Relaxed crystal structures

Hf5Pd3 (P4/mmm), relaxed in r2SCAN:
{"group": "P4/mmm", "cell": {"a": 3.266, "c": 14.312}, "sites": [["Hf", "1a", 0, 0, 0], ["Hf", "2g", 0, 0, 0.2401], ["Hf", "2h", 0.5, 0.5, 0.3805], ["Pd", "1b", 0, 0, 0.5], ["Pd", "2h", 0.5, 0.5, 0.1139]]}

Hf2RuPdAs2 (I-42d), relaxed in r2SCAN:
{"group": "I-42d", "cell": {"a": 6.09, "c": 12.1}, "sites": [["Pd", "4a", 0, 0, 0], ["Ru", "4b", 0, 0, 0.5], ["As", "8d", 0.2593, 0.25, 0.125], ["Hf", "8d", 0.7459, 0.25, 0.125]]}

Hf2IrPdSnAs (R3m), relaxed in r2SCAN:
{"group": "R3m", "cell": {"a": 4.391, "c": 21.536}, "sites": [["Hf", "3a", 0, 0, 0], ["Hf", "3a", 0, 0, 0.4961], ["Ir", "3a", 0, 0, 0.1208], ["Pd", "3a", 0, 0, 0.6264], ["Sn", "3a", 0, 0, 0.2484], ["As", "3a", 0, 0, 0.7491]]}

Hf4Ir2Pd2Sn2SbAs (R3m), relaxed in r2SCAN:
{"group": "R3m", "cell": {"a": 4.43, "c": 43.366}, "sites": [["Hf", "3a", 0, 0, 0], ["Hf", "3a", 0, 0, 0.2499], ["Hf", "3a", 0, 0, 0.4986], ["Hf", "3a", 0, 0, 0.747], ["Ir", "3a", 0, 0, 0.0599], ["Ir", "3a", 0, 0, 0.5611], ["Pd", "3a", 0, 0, 0.3138], ["Pd", "3a", 0, 0, 0.8114], ["Sn", "3a", 0, 0, 0.1231], ["Sn", "3a", 0, 0, 0.6248], ["As", "3a", 0, 0, 0.3745], ["Sb", "3a", 0, 0, 0.8742]]}

Hf4Ir2Pd2Sn2SbAs (R3m), relaxed in MS2:
{"group": "R3m", "cell": {"a": 4.399, "c": 43.085}, "sites": [["Hf", "3a", 0, 0, 0], ["Hf", "3a", 0, 0, 0.2497], ["Hf", "3a", 0, 0, 0.4987], ["Hf", "3a", 0, 0, 0.7467], ["Ir", "3a", 0, 0, 0.0597], ["Ir", "3a", 0, 0, 0.561], ["Pd", "3a", 0, 0, 0.3139], ["Pd", "3a", 0, 0, 0.8114], ["Sn", "3a", 0, 0, 0.123], ["Sn", "3a", 0, 0, 0.6247], ["As", "3a", 0, 0, 0.3745], ["Sb", "3a", 0, 0, 0.8741]]}

Hf2RhPdSnAs (R3m), relaxed in r2SCAN:
{"group": "R3m", "cell": {"a": 4.375, "c": 21.455}, "sites": [["Hf", "3a", 0, 0, 0], ["Hf", "3a", 0, 0, 0.4944], ["Rh", "3a", 0, 0, 0.1199], ["Pd", "3a", 0, 0, 0.6251], ["Sn", "3a", 0, 0, 0.2466], ["As", "3a", 0, 0, 0.7483]]}

Hf4OsIrPd2Sn2AsTe (R3m), relaxed in r2SCAN:
{"group": "R3m", "cell": {"a": 4.435, "c": 43.343}, "sites": [["Hf", "3a", 0, 0, 0], ["Hf", "3a", 0, 0, 0.2489], ["Hf", "3a", 0, 0, 0.4981], ["Hf", "3a", 0, 0, 0.7462], ["Ir", "3a", 0, 0, 0.0599], ["Os", "3a", 0, 0, 0.3109], ["Pd", "3a", 0, 0, 0.562], ["Pd", "3a", 0, 0, 0.8109], ["Sn", "3a", 0, 0, 0.1227], ["Sn", "3a", 0, 0, 0.8736], ["As", "3a", 0, 0, 0.3724], ["Te", "3a", 0, 0, 0.6257]]}

Hf4Ir2Pd2Sn2SbAs (C2), relaxed in r2SCAN:
{"group": "C2", "cell": {"a": 13.998, "b": 6.271, "c": 6.272, "beta": 116.62}, "sites": [["Pd", "4c", 0.8782, 0.005, 0.6323], ["Ir", "4c", 0.8786, 0.4974, 0.1251], ["As", "2a", 0, 0.2554, 0], ["Sb", "2b", 0, 0.7508, 0.5], ["Sn", "4c", 0.75, 0.251, 0.2505], ["Hf", "2a", 0, 0.7466, 0], ["Hf", "2b", 0, 0.2546, 0.5], ["Hf", "4c", 0.7484, 0.7505, 0.2439]]}

Hf4Ir2Pd2Sn2SbAs (Pm), relaxed in r2SCAN:
{"group": "Pm", "cell": {"a": 6.904, "b": 4.126, "c": 7.813, "beta": 90.61}, "sites": [["Hf", "1a", 0.03, 0, 0.184], ["Hf", "1b", 0.453, 0.5, 0.7046], ["Hf", "1b", 0.9843, 0.5, 0.8036], ["Hf", "1a", 0.5159, 0, 0.296], ["Ir", "1a", 0.1334, 0, 0.5864], ["Ir", "1b", 0.3492, 0.5, 0.0547], ["Pd", "1b", 0.8625, 0.5, 0.4355], ["Pd", "1a", 0.6172, 0, 0.9321], ["As", "1a", 0.2368, 0, 0.8921], ["Sb", "1b", 0.2434, 0.5, 0.3844], ["Sn", "1b", 0.7456, 0.5, 0.1122], ["Sn", "1a", 0.737, 0, 0.6142]]}
